Relaxed structures from a DFT study of Ta substituting for Si at the (011) twin boundary in C54 TiSi2

They can include metastable forms and reference structures, such as a clean host or a free molecule. Learned potentials proposed many of the starting structures, and made any amorphous part.

A bicrystal and its third vector (Si127TaTi64), relaxed in r2SCAN:
192
Lattice="9.5577 5.9227 0.0077 -9.5577 5.9227 -0.0131 0.026 -0.0109 23.9542" pbc="T T T"
Ti -4.143 4.669 -0.007
Ti 0.637 4.668 0
Ti 5.414 4.67 0.013
Ti -0.64 7.632 0.002
Ti 4.138 7.63 0
Ti 0.637 10.591 0
Si -3.003 2.644 1.144
Si -6.561 5.61 1.147
Si -1.778 5.607 1.144
Si 1.781 2.646 1.157
Si 2.996 5.607 1.155
Si 7.778 5.606 1.167
Si -3.005 8.569 1.153
Si 1.775 8.566 1.154
Si 0.606 0.644 1.993
Si -5.39 3.607 1.98
Si -0.604 3.609 1.986
Si 4.172 3.607 1.993
Si -4.177 6.568 1.991
Si 0.602 6.57 1.996
Si 5.381 6.568 1.992
Si -0.605 9.531 1.994
Ti -1.776 1.569 3.012
Ti -3.004 4.531 3.01
Ti 1.778 4.535 3.035
Ti 6.557 4.534 3.04
Ti -6.558 7.492 3.02
Ti -1.78 7.492 3.023
Ti 2.997 7.495 3.029
Ti 1.775 10.451 3.026
Si 0.594 2.497 3.973
Si -5.372 5.461 3.965
Si -0.595 5.466 3.976
Si 4.19 5.47 3.975
Si -4.194 8.43 3.977
Si 0.581 8.424 3.99
Si 5.365 8.431 3.97
Si -0.583 11.389 3.985
Si -1.785 3.503 4.987
Si 2.997 3.515 5.032
Si -7.775 6.47 5.017
Si -3 6.47 5.012
Si 1.789 6.478 5.03
Si 6.566 6.492 5.013
Si -1.788 9.444 5.02
Si 2.986 9.443 5.025
Ti -0.583 1.486 5.966
Ti -4.191 4.434 5.962
Ti 0.603 4.427 5.972
Ti 5.38 4.451 5.986
Ti -5.384 7.383 5.956
Ti -0.599 7.401 5.999
Ti 4.182 7.413 5.971
Ti 0.585 10.352 6.009
Si -2.978 2.418 6.913
Si 1.799 2.386 6.936
Si -6.575 5.345 6.944
Si -1.789 5.305 6.879
Si 3.001 5.365 6.937
Si 7.784 5.391 6.928
Si -3.02 8.299 6.873
Si 1.799 8.312 6.936
Si 0.58 0.439 7.989
Si -5.357 3.412 7.992
Si -0.564 3.415 7.972
Si 4.194 3.411 7.97
Si -4.209 6.363 7.979
Si 0.633 6.352 7.976
Si 5.369 6.429 7.962
Si -0.66 9.335 8.015
Ti -1.767 7.157 8.785
Ti -1.776 1.415 8.915
Ti 1.814 4.319 8.937
Ti -2.983 4.354 8.946
Ti 6.523 4.419 8.866
Ti -6.535 7.305 8.939
Ti 2.994 7.306 8.96
Ti 1.777 10.245 8.955
Si -4.14 8.252 9.938
Si 0.621 2.308 9.979
Si -0.551 5.211 9.977
Si -5.365 5.259 9.979
Si 4.215 5.267 9.965
Si 0.664 8.098 9.996
Si 5.418 8.208 9.99
Si -0.574 11.279 9.963
Ta -1.677 9.043 10.647
Si -1.759 3.259 10.827
Si 3.048 3.27 10.829
Si 6.659 6.145 10.822
Si -7.77 6.231 10.804
Si -2.891 6.276 10.838
Si 3.031 9.189 10.839
Si 1.847 6.156 10.855
Ti -0.6 1.25 11.99
Ti -4.101 4.216 11.967
Ti 0.672 4.167 12.003
Ti 5.453 4.176 12.015
Ti 4.184 7.142 11.99
Ti -5.364 7.156 11.972
Ti 0.648 10.135 11.994
Ti -0.57 7.065 12.075
Si 3.041 3.247 13.148
Si -1.748 3.258 13.137
Si -7.741 6.212 13.129
Si 6.593 6.212 13.144
Si -1.745 9.167 13.138
Si 3.042 9.167 13.149
Si -2.955 6.223 13.161
Si 1.834 6.197 13.166
Si 0.645 2.281 14
Si -5.34 5.247 13.976
Si -0.548 5.217 14.027
Si 4.22 5.242 14.001
Si -4.129 8.212 14.002
Si 0.656 8.209 14.019
Si 5.429 8.216 13.979
Si -0.567 11.171 14.011
Ti -1.737 1.368 15.017
Ti -2.953 4.321 15.026
Ti 1.831 4.311 15.035
Ti 6.606 4.324 15.047
Ti -6.512 7.28 15.007
Ti -1.725 7.272 15.048
Ti 3.051 7.287 15.029
Ti 1.829 10.247 15.032
Si 0.631 0.425 15.98
Si -5.319 3.392 15.972
Si -0.541 3.382 15.983
Si 4.239 3.384 15.982
Si 0.649 6.348 15.985
Si -4.141 6.354 15.979
Si 5.419 6.358 15.978
Si -0.54 9.309 15.989
Si -2.943 2.378 17.017
Si 1.838 2.372 17.024
Si -6.517 5.337 17.017
Si -1.737 5.338 17.02
Si 3.044 5.337 17.024
Si 7.821 5.343 17.036
Si -2.943 8.299 17.024
Si 1.841 8.299 17.029
Ti -0.544 1.453 17.974
Ti -4.133 4.418 17.97
Ti 0.648 4.413 17.982
Ti 5.426 4.417 17.99
Ti -5.326 7.376 17.968
Ti -0.545 7.378 17.98
Ti 4.233 7.379 17.979
Ti 0.648 10.34 17.981
Si -1.736 3.493 18.928
Si 3.043 3.493 18.934
Si -7.72 6.457 18.922
Si -2.941 6.455 18.935
Si 1.838 6.456 18.934
Si 6.616 6.457 18.933
Si -1.737 9.419 18.934
Si 3.043 9.418 18.936
Si 0.641 2.481 19.977
Si -5.317 5.444 19.968
Si -0.54 5.444 19.967
Si 4.242 5.445 19.974
Si -4.138 8.408 19.974
Si 0.64 8.406 19.976
Si 5.418 8.406 19.976
Si -0.539 11.367 19.976
Ti -1.727 1.549 20.921
Ti -2.95 4.51 20.92
Ti 1.828 4.511 20.928
Ti 6.609 4.511 20.94
Ti -6.506 7.472 20.914
Ti -1.727 7.473 20.928
Ti 3.052 7.471 20.928
Ti 1.828 10.434 20.93
Si 0.656 0.626 21.963
Si -5.332 3.585 21.955
Si -0.554 3.585 21.955
Si 4.226 3.585 21.961
Si -4.123 6.547 21.962
Si 0.655 6.547 21.963
Si 5.434 6.547 21.962
Si -0.554 9.508 21.962
Si -2.949 2.625 22.791
Si 1.832 2.624 22.801
Si -6.506 5.586 22.793
Si -1.727 5.586 22.791
Si 3.052 5.584 22.801
Si 7.831 5.584 22.814
Si -2.95 8.547 22.8
Si 1.83 8.547 22.801
Ti -0.613 1.697 23.948
Ti -5.391 7.621 23.94
